Relaxed crystal structures

SrSiO3 (C2/c), relaxed in HSEsol:
{"group": "C2/c", "cell": {"a": 12.248, "b": 7.093, "c": 10.81, "beta": 111.63}, "sites": [["Sr", "4c", 0.25, 0.25, 0], ["Sr", "8f", 0.0867, 0.2409, 0.4992], ["Si", "4e", 0, 0.8322, 0.25], ["Si", "8f", 0.1242, 0.4576, 0.2464], ["O", "4e", 0, 0.3677, 0.25], ["O", "8f", 0.0475, 0.0652, 0.89], ["O", "8f", 0.1071, 0.3101, 0.7483], ["O", "8f", 0.127, 0.4077, 0.1045], ["O", "8f", 0.2227, 0.4057, 0.3856]]}
